Relaxed structures: CdS0.125Se0.875/CdS on ZnSe0.25Te0.75(001)

Each layer is strained to the substrate's lattice, and an alloy is one quasirandom cell.

Bulk CdS0.125Se0.875, strained in its (001) plane (CdS0.125Se0.875), relaxed in r2SCAN+rVV10:
{"group": "C2", "cell": {"a": 11.954, "b": 11.954, "c": 12.482, "beta": 90.0}, "sites": [["Cd", "2a", 0, 0.243, 0], ["Cd", "2a", 0, 0.7503, 0], ["Cd", "2b", 0, 0.2501, 0.5], ["Cd", "2b", 0, 0.7505, 0.5], ["Cd", "4c", 0.0001, 0.4995, 0.2488], ["Cd", "4c", 0.0035, 0.0036, 0.2451], ["Cd", "4c", 0.246, 0.2467, 0.2441], ["Cd", "4c", 0.2462, 0.0034, 0.0046], ["Cd", "4c", 0.2497, 0.9997, 0.5009], ["Cd", "4c", 0.2499, 0.2502, 0.7502], ["S", "4c", 0.1235, 0.1255, 0.1234], ["Se", "4c", 0.1236, 0.1245, 0.6265], ["Se", "4c", 0.1244, 0.8764, 0.3736], ["Se", "4c", 0.1246, 0.3737, 0.8771], ["Se", "4c", 0.1255, 0.3736, 0.3734], ["Se", "4c", 0.1256, 0.8764, 0.876], ["Se", "4c", 0.1264, 0.6244, 0.1234], ["Se", "4c", 0.1264, 0.6255, 0.6266]]}

Bulk CdS, strained in its (001) plane (CdS), relaxed in r2SCAN+rVV10:
{"group": "I-4m2", "cell": {"a": 4.226, "c": 5.681}, "sites": [["Cd", "2a", 0, 0, 0], ["S", "2d", 0, 0.5, 0.75]]}

A superlattice of the two layers (48 Cd, 28 S and 20 Se atoms), relaxed in r2SCAN:
96
Lattice="8.4527 0 0 0 8.4527 0 0 0 35.7661" pbc="T T T"
Cd 4.223 4.226 0.738
Cd 0.059 0.013 0.821
Cd 4.169 0.002 0.799
Cd 0.005 4.215 0.762
S 2.124 0.018 2.318
Se 6.33 0.018 2.314
Se 2.124 4.21 2.327
Se 6.33 4.208 2.319
Cd 2.118 6.4 3.803
Cd 2.172 2.055 3.865
Cd 6.279 2.11 3.923
Cd 6.337 6.341 3.86
Se 0.015 2.105 5.402
S 4.21 2.105 5.41
Se 0.017 6.347 5.405
Se 4.211 6.347 5.413
Cd 4.226 0.058 6.931
Cd 4.22 4.167 6.918
Cd -0.001 0.001 6.989
Cd 0.004 4.225 6.975
Se 2.128 0.007 8.535
Se 6.323 0.006 8.535
Se 2.128 4.221 8.532
Se 6.323 4.221 8.532
Cd 2.111 2.115 10.116
Cd 6.341 2.109 10.125
Cd 2.117 6.339 10.106
Cd 6.336 6.344 10.117
Se 0.006 2.098 11.696
Se 4.22 2.098 11.693
Se 0.006 6.356 11.699
Se 4.22 6.357 11.694
Cd 4.224 4.228 13.24
Cd 0.059 0.008 13.312
Cd 4.169 0.001 13.298
Cd 0.001 4.221 13.254
S 2.122 0.02 14.816
Se 6.333 0.02 14.812
Se 2.121 4.209 14.823
Se 6.332 4.206 14.82
Cd 2.114 6.401 16.292
Cd 2.184 2.055 16.366
Cd 6.267 2.109 16.428
Cd 6.34 6.343 16.357
Se 0.016 2.104 17.883
S 4.207 2.102 17.913
Se 0.019 6.348 17.897
Se 4.208 6.348 17.897
Cd 4.225 0.047 19.427
Cd 4.216 4.177 19.407
Cd 0.001 0.006 19.47
Cd 0.01 4.219 19.452
S 6.326 4.215 20.846
S 2.126 0.01 20.876
S 6.326 0.011 20.869
S 2.126 4.215 20.869
Cd 2.115 2.114 22.307
Cd 6.337 2.118 22.298
Cd 2.123 6.337 22.283
Cd 6.33 6.334 22.274
S 4.229 2.114 23.724
S 8.45 2.114 23.718
S 4.229 6.338 23.712
S 8.45 6.338 23.693
Cd 0 4.232 25.133
Cd 4.227 4.229 25.14
Cd -0.001 8.446 25.13
Cd 4.227 8.449 25.138
S 2.111 4.228 26.558
S 6.342 4.228 26.558
S 2.111 8.451 26.558
S 6.342 8.451 26.558
Cd 2.113 2.113 27.983
Cd 6.34 2.113 27.981
Cd 2.113 6.339 27.985
Cd 6.34 6.339 27.983
S 4.228 2.115 29.408
S 8.452 2.115 29.407
S 4.228 6.337 29.408
S 8.452 6.337 29.408
Cd 8.451 0 30.829
Cd 4.232 4.227 30.841
Cd 8.448 4.226 30.838
Cd 4.228 8.452 30.831
S 2.112 4.229 32.257
S 6.341 4.229 32.28
S 2.112 8.45 32.25
S 6.341 8.45 32.257
Cd 2.111 2.111 33.674
Cd 6.341 2.102 33.695
Cd 2.106 6.342 33.685
Cd 6.347 6.351 33.704
S 0.01 2.097 35.114
S 4.217 2.096 35.106
S 0.01 6.357 35.139
S 4.217 6.357 35.112
